Relaxed surfaces of Zr11C10O2 (P-3m1)

Miller indices refer to the conventional cell with roughly a = 3.3 Å, c = 30.6 Å. A slab's termination, or an adsorbate's site, needn't be the most stable one. Unless it was free, the lattice is the bulk crystal's, which may come from another functional.

A (0001) slab (10 C, 2 O and 11 Zr atoms), relaxed in r2SCAN:
23
Lattice="3.3443 0 0 -1.6722 2.8963 0 0 0 43.9358" pbc="T T F"
O 0 1.931 7.462
Zr 1.672 0.965 8.352
C 0 0 9.749
Zr 0 1.931 11.11
C 1.672 0.965 12.465
Zr 0 0 13.832
C 0 1.931 15.182
Zr 1.672 0.965 16.545
C 0 0 17.897
Zr 0 1.931 19.257
C 1.672 0.965 20.611
Zr 0 0 21.968
C 0 1.931 23.325
Zr 1.672 0.965 24.679
C 0 0 26.039
Zr 0 1.931 27.391
C 1.672 0.965 28.753
Zr 0 0 30.104
C 0 1.931 31.471
Zr 1.672 0.965 32.826
C 0 0 34.187
Zr 0 1.931 35.584
O 1.672 0.965 36.474
